Relaxed structures from a DFT study of these cases:
- a Si dangling bond (backed by three O) with P in place of the Si near the interface of SiO2 on the polar faces of 4H-SiC
- a Si dangling bond (backed by three O) near the interface of SiO2 on the polar faces of 4H-SiC

They can include metastable forms and reference structures, such as a clean host or a free molecule. Learned potentials proposed many of the starting structures, and made any amorphous part.

A periodic cell (C91H7O63PSi119, charge +1, net moment 1 μB), relaxed in r2SCAN:
281
Lattice="11.0972 0 0 -0.4268 11.089 0 -0.8096 0.6209 25.9901" pbc="T T T"
C 4.059 4.635 0.5
C 4.928 1.635 0.64
C 3.169 7.624 0.621
C 7.958 1.039 0.728
C 0.97 5.3 0.721
C 6.156 6.861 0.693
C 8.274 9.025 0.694
C 2.315 10.558 0.749
C 10.848 0.11 0.755
C 1.883 2.38 0.751
C 10.011 3.051 0.776
C 7.03 3.888 0.769
C 9.18 6.065 0.809
C 0.181 8.287 0.794
C 5.301 9.814 0.775
Si 3.622 2.897 1.23
Si 2.751 5.852 1.166
Si 6.594 2.174 1.341
Si 5.737 5.128 1.29
Si 7.852 7.319 1.347
Si 4.876 8.084 1.328
Si 1.892 8.816 1.336
Si 7.031 10.319 1.265
Si 1.457 0.659 1.372
Si 0.604 3.577 1.377
Si 8.734 4.316 1.385
Si -0.228 6.584 1.429
Si 9.981 9.497 1.371
Si 4.031 11.041 1.355
Si 9.63 1.363 1.487
C 2.748 5.841 3.119
C 6.592 2.148 3.228
C 3.617 2.896 3.156
C 5.726 5.109 3.189
C 7.873 7.317 3.228
C 4.876 8.069 3.211
C 1.902 8.803 3.224
C 7.032 10.309 3.185
C 4.032 11.034 3.233
C 1.466 0.666 3.252
C 9.6 1.386 3.322
C 0.616 3.607 3.255
C 8.733 4.353 3.257
C -0.224 6.569 3.282
C 9.998 9.519 3.252
Si 3.182 1.176 3.849
Si 5.307 3.384 3.836
Si 2.338 4.123 3.815
Si 7.436 5.592 3.849
Si 4.446 6.339 3.818
Si 1.494 7.07 3.845
Si 6.589 8.568 3.831
Si 6.168 0.426 3.853
Si 0.208 1.893 3.913
Si 8.296 2.63 3.883
Si 10.443 4.841 3.885
Si 9.579 7.802 3.882
Si 3.604 9.304 3.858
Si 0.616 10.024 3.873
Si 8.724 10.748 3.891
C 6.167 0.414 5.748
C 5.311 3.378 5.738
C 2.34 4.123 5.729
C 7.44 5.593 5.742
C 4.451 6.34 5.724
C 1.491 7.071 5.743
C 6.588 8.563 5.732
C 3.181 1.17 5.754
C 0.198 1.895 5.789
C 8.295 2.629 5.766
C 10.44 4.847 5.766
C 9.582 7.805 5.766
C 3.605 9.301 5.755
C 0.619 10.027 5.769
C 8.722 10.752 5.774
Si 1.479 0.666 6.398
Si 9.577 1.393 6.382
Si 6.583 2.135 6.372
Si 3.61 2.89 6.38
Si 0.637 3.626 6.376
Si 8.725 4.358 6.369
Si 5.727 5.108 6.356
Si 2.76 5.841 6.377
Si -0.219 6.576 6.368
Si 7.862 7.325 6.359
Si 4.882 8.064 6.366
Si 1.905 8.796 6.384
Si 10.008 9.529 6.394
Si 7.013 10.275 6.39
Si 4.034 11.023 6.384
C 8.729 4.356 8.25
C 5.724 5.11 8.243
C -0.215 6.58 8.248
C 7.86 7.331 8.238
C 1.476 0.668 8.291
C 9.575 1.39 8.258
C 6.579 2.126 8.258
C 3.611 2.884 8.283
C 0.642 3.627 8.258
C 2.757 5.84 8.279
C 4.884 8.062 8.265
C 1.904 8.795 8.279
C 10.009 9.534 8.282
C 7.012 10.278 8.285
C 4.032 11.019 8.284
Si 10.037 3.106 8.85
Si 6.99 3.857 8.836
Si 9.16 6.113 8.827
Si 7.872 0.916 8.911
Si 4.88 1.65 8.933
Si 1.906 2.399 8.921
Si 4.031 4.607 8.913
Si 1.05 5.345 8.909
Si 6.162 6.83 8.887
Si 3.186 7.565 8.914
Si 0.196 8.3 8.901
Si 8.295 9.044 8.902
Si 5.306 9.783 8.917
Si 2.329 10.521 8.913
Si -0.666 11.264 8.906
C 10.049 3.095 10.716
C 6.983 3.847 10.692
C 9.159 6.118 10.681
C 7.876 0.92 10.827
C 1.903 2.407 10.832
C 4.035 4.608 10.827
C 1.049 5.342 10.826
C 6.163 6.828 10.791
C 3.19 7.566 10.826
C 0.191 8.294 10.797
C 8.294 9.043 10.802
C 5.307 9.782 10.827
C 2.323 10.522 10.807
C -0.671 11.272 10.804
C 4.878 1.648 10.867
Si 8.73 4.354 11.107
Si 1.468 0.673 11.413
Si 6.603 2.161 11.445
Si 5.768 5.09 11.39
Si -0.261 6.561 11.401
Si 7.88 7.298 11.392
Si 1.894 8.798 11.423
Si 10.011 9.541 11.402
Si 7.019 10.277 11.439
Si 9.585 1.424 11.452
Si 3.597 2.897 11.491
Si 0.602 3.621 11.458
Si 2.762 5.843 11.455
Si 4.898 8.059 11.461
Si 4.018 10.996 11.476
C 8.736 4.337 12.835
C 1.472 0.675 13.276
C 5.811 5.075 13.284
C -0.289 6.533 13.31
C 7.897 7.27 13.296
C 1.876 8.794 13.305
C 10.013 9.557 13.279
C 7.019 10.277 13.334
C 9.581 1.452 13.439
C 6.617 2.172 13.388
C 0.565 3.626 13.427
C 2.783 5.856 13.373
C 4.916 8.054 13.415
C 4.016 10.978 13.405
C 3.578 2.914 13.459
Si 7.634 5.438 13.805
Si 8.353 2.875 13.886
Si 5.338 3.399 13.944
Si 10.193 4.793 13.859
Si 4.552 6.301 13.918
Si 1.416 7.071 13.903
Si 9.593 7.814 13.86
Si 0.614 10.042 13.896
Si 8.726 10.778 13.936
Si 6.166 0.422 13.957
Si 3.159 1.143 13.963
Si 0.221 1.872 14
Si 2.252 4.188 14.042
Si 6.659 8.526 13.969
Si 3.554 9.217 14.036
C 8.712 4.404 15.159
H 1.255 7.139 15.351
O 9.531 7.947 15.498
O 0.674 10.209 15.55
O 6.058 0.426 15.582
O 2.958 1.034 15.602
O 5.464 3.591 15.605
O 4.806 6.167 15.573
O 6.977 8.565 15.612
O 8.725 10.526 15.576
O 0.421 1.657 15.67
O 2.056 4.46 15.682
O 3.337 8.949 15.666
Si 8.477 9.013 16.133
Si 1.531 0.547 16.225
H 8.703 4.442 16.245
Si 5.13 4.884 16.483
Si 6.211 0.739 17.133
H 10.393 1.711 17.067
Si 2.386 5.151 17.108
O 2.428 6.76 17.105
Si 3.071 8.256 17.116
O 7.426 1.785 17.332
O 3.891 4.624 17.484
O 4.87 1.487 17.715
O 6.296 5.167 17.665
O 8.729 8.968 17.71
O 1.656 0.428 17.833
O 4.529 8.149 17.809
O 10.017 1.527 17.943
O 6.037 10.411 17.888
O 2.096 9.115 18.082
O 1.48 4.6 18.328
Si 8.608 2.126 18.378
O 8.703 3.767 18.503
O 8.891 6.482 18.709
Si 5.548 9.063 18.652
Si 8.368 8.014 18.949
Si 1.466 10.334 18.943
Si 4.494 2.166 19.118
O 6.754 8.059 19.065
P 5.912 4.923 19.169
O 2.981 2.645 19.279
O 5.503 3.467 19.408
Si 8.73 5.064 19.448
O 0.051 10.018 19.645
Si 1.85 3.738 19.662
O 8.155 1.468 19.782
O 4.822 9.549 19.996
O 7.147 5.168 20.05
O 0.489 3.039 20.187
O 2.49 10.702 20.17
O 4.962 1.166 20.27
O 9.043 8.583 20.281
O 9.722 4.864 20.679
Si 4.038 10.766 20.689
Si 10.088 9.694 20.823
O 2.429 4.672 20.876
Si 8.657 1.163 21.289
Si -0.538 3.609 21.323
O 9.24 10.987 21.299
O 9.511 2.473 21.735
O 1.035 6.71 21.743
O -0.235 9.034 22.076
O 7.33 0.938 22.199
Si 1.648 5.272 22.185
O 4.504 10.694 22.228
O 0.403 4.237 22.493
Si 0.187 7.645 22.767
Si 5.615 11.534 23.086
O 9.958 6.798 23.197
O 2.533 5.532 23.503
O 5.221 1.591 23.831
O 1.142 7.916 24.044
O 8.839 4.457 24.083
O 4.082 3.704 24.207
O 9.768 2.033 24.308
O 5.08 5.989 24.302
O 3.935 8.18 24.26
O 6.674 8.248 24.267
O 2.383 10.114 24.323
O 8.701 10.382 24.319
O 6.156 10.651 24.304
O -0.004 11.235 24.322
O 2.62 1.578 24.354
Si 9.586 5.878 24.473
Si 3.677 5.182 24.612
Si 4.064 2.212 24.752
Si 5.321 7.513 24.818
Si 2.443 8.562 24.767
Si 7.316 9.669 24.835
Si 1.496 11.316 24.899
Si 9.631 11.626 24.884
Si 8.8 3.122 25.042
O 7.449 2.137 25.316
O -0.094 5.671 25.277
O 8.537 6.758 25.347
H 0.992 3.012 25.646
H 6.255 4.498 25.665
H -0.649 8.862 25.689
H 4.457 10.444 25.673

A periodic cell (C91H7O63PSi119, charge +2), relaxed in r2SCAN:
281
Lattice="11.0972 0 0 -0.4268 11.089 0 -0.8096 0.6209 25.9901" pbc="T T T"
C 4.052 4.633 0.493
C 4.924 1.634 0.634
C 3.167 7.625 0.612
C 10.846 0.11 0.746
C 7.958 1.041 0.712
C 1.88 2.382 0.744
C 0.96 5.294 0.699
C 6.156 6.86 0.684
C 8.273 9.026 0.684
C 2.313 10.561 0.741
C 10.006 3.047 0.767
C 7.024 3.886 0.76
C 9.183 6.059 0.786
C 0.182 8.289 0.786
C 5.298 9.815 0.766
Si 3.618 2.9 1.22
Si 2.749 5.86 1.155
Si 6.583 2.174 1.332
Si 5.728 5.131 1.278
Si 7.844 7.33 1.338
Si 4.871 8.086 1.316
Si 1.894 8.823 1.327
Si 7.025 10.322 1.251
Si 4.025 11.044 1.345
Si 1.452 0.661 1.362
Si 0.593 3.574 1.37
Si 8.728 4.312 1.374
Si -0.23 6.597 1.425
Si 9.975 9.503 1.361
Si 9.628 1.363 1.48
C 2.745 5.84 3.112
C 1.465 0.666 3.246
C 6.592 2.146 3.22
C 3.616 2.895 3.151
C 0.615 3.606 3.249
C 8.732 4.353 3.247
C 5.724 5.107 3.181
C 7.875 7.314 3.219
C 4.875 8.068 3.203
C 1.903 8.803 3.218
C 9.998 9.518 3.245
C 7.033 10.308 3.176
C 4.032 11.032 3.228
C 9.599 1.385 3.317
C -0.224 6.568 3.273
Si 3.18 1.177 3.846
Si 5.303 3.385 3.831
Si 2.336 4.124 3.811
Si 7.432 5.592 3.844
Si 4.444 6.34 3.812
Si 1.495 7.074 3.842
Si 6.585 8.571 3.825
Si 6.165 0.426 3.85
Si 0.206 1.893 3.91
Si 8.293 2.63 3.878
Si 10.439 4.841 3.88
Si 9.576 7.806 3.88
Si 3.602 9.306 3.855
Si 0.616 10.027 3.869
Si 8.721 10.75 3.887
C 6.169 0.412 5.744
C 5.312 3.375 5.733
C 2.342 4.121 5.725
C 7.441 5.591 5.736
C 4.452 6.338 5.718
C 1.492 7.07 5.738
C 6.589 8.561 5.725
C 3.607 9.299 5.75
C 3.183 1.168 5.75
C 0.2 1.893 5.786
C 8.295 2.627 5.76
C 10.441 4.846 5.76
C 9.584 7.803 5.761
C 0.621 10.026 5.765
C 8.724 10.75 5.769
Si 1.482 0.663 6.399
Si 9.58 1.391 6.382
Si 6.586 2.131 6.373
Si 3.613 2.886 6.381
Si 0.639 3.623 6.377
Si 8.728 4.355 6.367
Si 5.73 5.104 6.355
Si 2.763 5.838 6.377
Si -0.215 6.573 6.368
Si 7.865 7.321 6.358
Si 4.885 8.06 6.366
Si 1.908 8.793 6.385
Si 10.013 9.527 6.395
Si 7.016 10.272 6.391
Si 4.037 11.02 6.386
C 8.73 4.355 8.245
C 5.725 5.109 8.239
C -0.212 6.579 8.244
C 7.861 7.33 8.234
C 1.479 0.668 8.288
C 9.576 1.389 8.256
C 6.58 2.123 8.256
C 3.613 2.884 8.281
C 0.644 3.626 8.257
C 2.759 5.84 8.275
C 4.886 8.061 8.261
C 1.907 8.794 8.276
C 10.011 9.533 8.278
C 7.014 10.276 8.282
C 4.034 11.018 8.283
Si 6.993 3.852 8.84
Si 9.165 6.111 8.83
Si 7.876 0.912 8.92
Si 4.884 1.647 8.943
Si 1.912 2.396 8.929
Si 10.04 3.102 8.856
Si 4.035 4.604 8.921
Si 1.056 5.343 8.917
Si 6.166 6.826 8.892
Si 3.191 7.561 8.921
Si 0.201 8.296 8.906
Si 8.299 9.041 8.907
Si 5.31 9.778 8.925
Si 2.333 10.518 8.918
Si -0.661 11.262 8.913
C 10.053 3.091 10.718
C 6.983 3.845 10.69
C 9.162 6.118 10.677
C 7.878 0.92 10.828
C 1.908 2.408 10.832
C 4.038 4.608 10.827
C 1.054 5.341 10.825
C 6.166 6.827 10.787
C 3.193 7.566 10.825
C 0.194 8.293 10.794
C 8.296 9.042 10.8
C 5.309 9.78 10.827
C 2.326 10.521 10.804
C -0.668 11.273 10.802
C 4.88 1.648 10.869
Si 8.725 4.359 11.113
Si 1.47 0.676 11.423
Si 5.768 5.093 11.404
Si -0.26 6.562 11.413
Si 7.879 7.3 11.403
Si 1.894 8.8 11.434
Si 10.011 9.543 11.412
Si 9.583 1.425 11.471
Si 6.603 2.163 11.465
Si 3.6 2.902 11.515
Si 0.602 3.623 11.473
Si 2.764 5.845 11.473
Si 4.899 8.06 11.48
Si 7.018 10.279 11.454
Si 4.018 10.997 11.49
C 8.748 4.327 12.836
C 1.479 0.674 13.274
C 5.822 5.073 13.28
C -0.283 6.529 13.311
C 7.905 7.263 13.294
C 1.88 8.793 13.305
C 10.019 9.554 13.278
C 7.023 10.273 13.336
C 9.587 1.446 13.442
C 6.622 2.169 13.393
C 0.569 3.622 13.417
C 2.79 5.856 13.377
C 4.923 8.049 13.417
C 4.019 10.974 13.403
C 3.587 2.918 13.473
Si 7.638 5.434 13.818
Si 8.355 2.875 13.903
Si 10.197 4.791 13.872
Si 1.421 7.072 13.92
Si 9.596 7.813 13.871
Si 0.618 10.044 13.908
Si 6.165 0.421 13.979
Si 3.164 1.144 13.979
Si 0.227 1.872 14.013
Si 5.351 3.408 13.984
Si 4.563 6.295 13.952
Si 6.662 8.524 13.984
Si 8.728 10.773 13.953
Si 2.245 4.195 14.065
Si 3.557 9.214 14.054
C 8.717 4.407 15.162
H 1.252 7.151 15.364
O 9.536 7.946 15.498
O 0.672 10.216 15.549
O 6.035 0.414 15.586
O 2.961 1.026 15.605
O 5.529 3.616 15.612
O 4.828 6.155 15.577
O 6.988 8.558 15.61
O 8.732 10.515 15.58
O 0.434 1.663 15.667
O 1.975 4.485 15.671
O 3.331 8.94 15.665
Si 1.535 0.548 16.244
H 8.698 4.446 16.248
Si 8.483 9.005 16.158
Si 5.189 4.895 16.55
H 10.41 1.74 17.132
Si 2.391 5.137 17.111
O 2.449 6.75 17.09
Si 3.083 8.247 17.134
Si 6.213 0.725 17.151
O 7.444 1.758 17.29
O 3.867 4.546 17.401
O 6.273 5.225 17.718
O 8.743 8.95 17.723
O 1.653 0.429 17.84
O 4.875 1.435 17.751
O 4.544 8.167 17.802
O 6.081 10.386 17.865
O 10.001 1.486 17.971
O 2.094 9.116 18.075
O 1.493 4.597 18.338
Si 8.59 2.128 18.371
O 8.72 3.753 18.459
O 8.89 6.458 18.686
Si 5.57 9.062 18.659
Si 8.375 7.975 18.958
Si 1.474 10.333 18.951
Si 4.564 2.217 19.139
O 6.769 8.071 19.089
O 3.02 2.649 19.288
O 5.588 3.458 19.341
P 5.758 5.058 19.308
Si 8.66 5.038 19.433
O 0.056 10.018 19.643
Si 1.881 3.724 19.663
O 8.122 1.464 19.771
O 4.834 9.577 19.985
O 7.153 5.155 20.076
O 0.521 3.016 20.19
O 2.492 10.697 20.177
O 4.966 1.189 20.308
O 9.071 8.546 20.283
O 9.721 4.841 20.628
Si 4.044 10.787 20.677
Si 10.082 9.69 20.808
O 2.426 4.666 20.892
Si 8.65 1.162 21.264
Si -0.543 3.604 21.278
O 9.216 10.97 21.284
O 9.523 2.456 21.722
O 1.042 6.722 21.745
O -0.235 9.058 22.083
O 7.341 0.936 22.214
Si 1.626 5.267 22.17
O 4.499 10.682 22.23
O 0.367 4.252 22.48
Si 0.185 7.662 22.745
Si 5.614 11.526 23.062
O 9.954 6.814 23.189
O 2.497 5.519 23.517
O 5.225 1.573 23.845
O 1.127 7.926 24.047
O 8.818 4.466 24.09
O 4.096 3.705 24.211
O 9.763 2.034 24.307
O 5.071 5.987 24.302
O 3.934 8.184 24.257
O 6.684 8.234 24.272
O 2.393 10.121 24.325
O 8.705 10.373 24.32
O 6.149 10.644 24.299
O -0.005 11.233 24.319
O 2.61 1.591 24.356
Si 9.582 5.882 24.439
Si 3.664 5.181 24.586
Si 4.065 2.209 24.733
Si 2.437 8.563 24.743
Si 5.317 7.511 24.797
Si 7.311 9.668 24.813
Si 1.496 11.321 24.881
Si 9.629 11.624 24.863
Si 8.793 3.122 25.024
O 7.442 2.135 25.316
O -0.109 5.685 25.277
O 8.554 6.77 25.349
H 0.989 3.016 25.638
H 6.245 4.493 25.655
H -0.646 8.86 25.68
H 4.457 10.445 25.663

A periodic cell (C91H7O63PSi119, charge +1, net moment 1 μB), relaxed in HSE06:
281
Lattice="11.0972 0 0 -0.4268 11.089 0 -0.8096 0.6209 25.9901" pbc="T T T"
C 4.057 4.635 0.512
C 3.165 7.625 0.636
C 7.961 1.047 0.74
C 4.932 1.635 0.656
C 0.967 5.3 0.732
C 6.153 6.863 0.711
C 8.271 9.031 0.71
C 10.848 0.114 0.777
C 1.885 2.381 0.771
C 10.012 3.053 0.8
C 7.03 3.891 0.787
C 9.181 6.068 0.815
C 0.18 8.29 0.813
C 5.303 9.817 0.789
C 2.315 10.561 0.769
Si 3.624 2.897 1.244
Si 2.748 5.852 1.181
Si 5.734 5.129 1.304
Si 4.873 8.087 1.342
Si 7.031 10.327 1.282
Si 1.457 0.662 1.392
Si 6.595 2.176 1.361
Si 0.605 3.579 1.397
Si 8.734 4.32 1.402
Si -0.229 6.584 1.445
Si 7.851 7.321 1.358
Si 1.891 8.819 1.353
Si 9.979 9.499 1.387
Si 4.032 11.043 1.371
Si 9.63 1.365 1.509
C 2.748 5.842 3.129
C 6.592 2.15 3.243
C 3.619 2.897 3.168
C 5.725 5.111 3.201
C 7.873 7.318 3.238
C 4.875 8.072 3.222
C 1.903 8.804 3.238
C 7.032 10.312 3.197
C 4.033 11.035 3.247
C 1.466 0.667 3.268
C 9.6 1.387 3.341
C 0.617 3.608 3.271
C 8.733 4.356 3.271
C -0.224 6.57 3.296
C 9.997 9.52 3.266
Si 5.307 3.386 3.847
Si 2.34 4.125 3.825
Si 4.445 6.34 3.826
Si 6.589 8.571 3.838
Si 6.169 0.428 3.865
Si 3.183 1.178 3.86
Si 0.209 1.894 3.926
Si 8.296 2.632 3.895
Si 10.443 4.843 3.897
Si 7.435 5.594 3.858
Si 1.495 7.071 3.854
Si 9.579 7.803 3.892
Si 3.604 9.306 3.868
Si 0.616 10.025 3.884
Si 8.723 10.749 3.904
C 5.311 3.379 5.745
C 2.342 4.124 5.735
C 7.44 5.594 5.748
C 4.451 6.341 5.729
C 1.492 7.071 5.749
C 6.588 8.564 5.736
C 6.168 0.415 5.756
C 3.182 1.171 5.761
C 0.199 1.895 5.798
C 8.295 2.63 5.773
C 10.441 4.847 5.773
C 9.582 7.805 5.773
C 3.605 9.302 5.761
C 0.619 10.027 5.777
C 8.722 10.752 5.782
Si 1.48 0.666 6.402
Si 9.577 1.393 6.385
Si 6.583 2.135 6.375
Si 3.611 2.891 6.385
Si 0.639 3.627 6.379
Si 8.726 4.359 6.372
Si 5.727 5.109 6.358
Si 2.761 5.842 6.381
Si -0.217 6.576 6.37
Si 7.862 7.326 6.36
Si 4.883 8.065 6.368
Si 1.906 8.796 6.388
Si 10.009 9.529 6.398
Si 7.013 10.275 6.394
Si 4.035 11.024 6.388
C 5.724 5.111 8.242
C -0.213 6.58 8.246
C 7.86 7.331 8.237
C 1.478 0.668 8.292
C 9.576 1.389 8.257
C 6.579 2.125 8.259
C 3.612 2.884 8.284
C 0.644 3.627 8.258
C 8.73 4.356 8.251
C 2.758 5.84 8.279
C 4.885 8.062 8.265
C 1.906 8.795 8.279
C 10.01 9.534 8.283
C 7.012 10.278 8.286
C 4.033 11.019 8.286
Si 10.04 3.104 8.845
Si 6.99 3.856 8.83
Si 9.161 6.114 8.82
Si 7.873 0.916 8.91
Si 4.881 1.649 8.933
Si 1.908 2.399 8.919
Si 4.032 4.607 8.911
Si 1.052 5.345 8.907
Si 6.162 6.83 8.883
Si 3.187 7.564 8.911
Si 0.197 8.299 8.898
Si 8.295 9.044 8.899
Si 5.307 9.782 8.916
Si 2.33 10.521 8.911
Si -0.666 11.264 8.904
C 10.052 3.091 10.708
C 6.981 3.845 10.683
C 9.161 6.119 10.67
C 7.877 0.92 10.822
C 1.905 2.406 10.827
C 4.037 4.606 10.821
C 1.051 5.34 10.819
C 6.164 6.827 10.784
C 3.191 7.565 10.82
C 0.193 8.293 10.79
C 8.294 9.043 10.795
C 5.307 9.782 10.822
C 2.325 10.522 10.802
C -0.67 11.271 10.797
C 4.878 1.647 10.863
Si 8.731 4.352 11.084
Si 1.469 0.672 11.402
Si 9.586 1.423 11.445
Si 6.604 2.16 11.437
Si 5.77 5.089 11.379
Si 2.764 5.841 11.445
Si -0.26 6.559 11.389
Si 7.881 7.297 11.38
Si 1.895 8.797 11.413
Si 10.012 9.54 11.39
Si 7.019 10.277 11.43
Si 3.598 2.896 11.484
Si 0.603 3.619 11.451
Si 4.899 8.058 11.454
Si 4.019 10.995 11.47
C 8.737 4.335 12.809
C 1.472 0.673 13.264
C 5.815 5.075 13.27
C -0.288 6.528 13.293
C 7.899 7.265 13.28
C 1.877 8.792 13.292
C 10.014 9.554 13.264
C 7.019 10.276 13.322
C 9.58 1.45 13.426
C 6.62 2.172 13.376
C 3.578 2.914 13.448
C 0.564 3.624 13.415
C 2.785 5.855 13.358
C 4.918 8.053 13.402
C 4.017 10.976 13.398
Si 10.192 4.79 13.836
Si 7.638 5.434 13.781
Si 9.594 7.81 13.84
Si 6.168 0.422 13.947
Si 8.355 2.876 13.862
Si 5.34 3.4 13.929
Si 4.554 6.299 13.902
Si 1.417 7.068 13.886
Si 6.663 8.523 13.949
Si 0.615 10.04 13.879
Si 8.727 10.773 13.92
Si 3.157 1.141 13.951
Si 0.22 1.869 13.986
Si 2.252 4.188 14.028
Si 3.554 9.214 14.025
C 8.715 4.401 15.125
H 1.256 7.132 15.334
O 9.534 7.938 15.475
O 0.672 10.207 15.528
O 6.066 0.436 15.571
O 2.949 1.032 15.587
O 5.465 3.596 15.586
O 4.808 6.165 15.553
O 6.984 8.556 15.587
O 8.728 10.512 15.557
O 0.416 1.649 15.653
O 2.056 4.463 15.666
O 3.336 8.946 15.654
Si 8.48 9 16.108
Si 1.525 0.54 16.205
H 8.709 4.438 16.21
Si 5.128 4.885 16.463
H 10.388 1.728 17.047
Si 6.207 0.739 17.124
Si 2.387 5.156 17.089
O 2.426 6.763 17.081
Si 3.065 8.258 17.103
O 7.428 1.77 17.339
O 3.891 4.633 17.463
O 4.871 1.492 17.702
O 6.286 5.161 17.652
O 8.725 8.945 17.685
O 4.515 8.161 17.811
O 1.222 11.501 17.813
O 10.023 1.558 17.928
O 6.018 10.411 17.875
O 2.08 9.105 18.067
O 1.489 4.613 18.317
Si 8.61 2.131 18.375
O 8.682 3.772 18.492
Si 5.542 9.068 18.648
O 8.881 6.476 18.717
Si 8.362 8.012 18.935
Si 1.463 10.327 18.929
Si 4.486 2.168 19.103
P 5.899 4.918 19.148
O 6.75 8.068 19.053
O 2.976 2.653 19.263
O 5.488 3.47 19.393
Si 8.711 5.058 19.448
Si 1.852 3.751 19.649
O 0.058 10.019 19.651
O 8.178 1.476 19.783
O 7.125 5.169 20.035
O 4.833 9.555 19.999
O 2.498 10.693 20.147
O 0.49 3.056 20.168
O 4.949 1.171 20.253
O 9.043 8.587 20.257
O 9.695 4.84 20.679
Si 4.038 10.771 20.678
Si 10.088 9.684 20.818
O 2.431 4.676 20.867
Si 8.668 1.156 21.289
Si -0.535 3.602 21.313
O 9.233 10.969 21.297
O 9.542 2.449 21.741
O 1.042 6.702 21.755
O -0.246 9.01 22.069
O 7.333 0.944 22.192
Si 1.655 5.263 22.182
O 4.505 10.715 22.217
O 0.409 4.231 22.476
Si 0.191 7.635 22.775
Si 5.62 11.541 23.08
O 9.97 6.786 23.22
O 2.538 5.505 23.504
O 5.226 1.589 23.841
O 1.15 7.918 24.045
O 8.839 4.457 24.117
O 4.1 3.703 24.23
O 9.756 2.032 24.333
O 5.072 5.997 24.317
O 3.932 8.186 24.281
O 6.67 8.252 24.296
O 2.373 10.116 24.343
O 8.705 10.384 24.35
O 6.163 10.652 24.29
O -0.004 11.252 24.347
O 2.629 1.578 24.375
Si 9.588 5.875 24.497
Si 3.678 5.178 24.623
Si 4.074 2.21 24.767
Si 5.314 7.518 24.838
Si 2.439 8.566 24.782
Si 7.313 9.676 24.85
Si 1.496 11.323 24.92
Si 9.63 11.631 24.909
Si 8.798 3.121 25.071
O -0.098 5.675 25.308
O 7.448 2.142 25.353
O 8.544 6.757 25.37
H 0.993 3.009 25.667
H 6.252 4.5 25.683
H -0.65 8.866 25.709
H 4.462 10.448 25.687
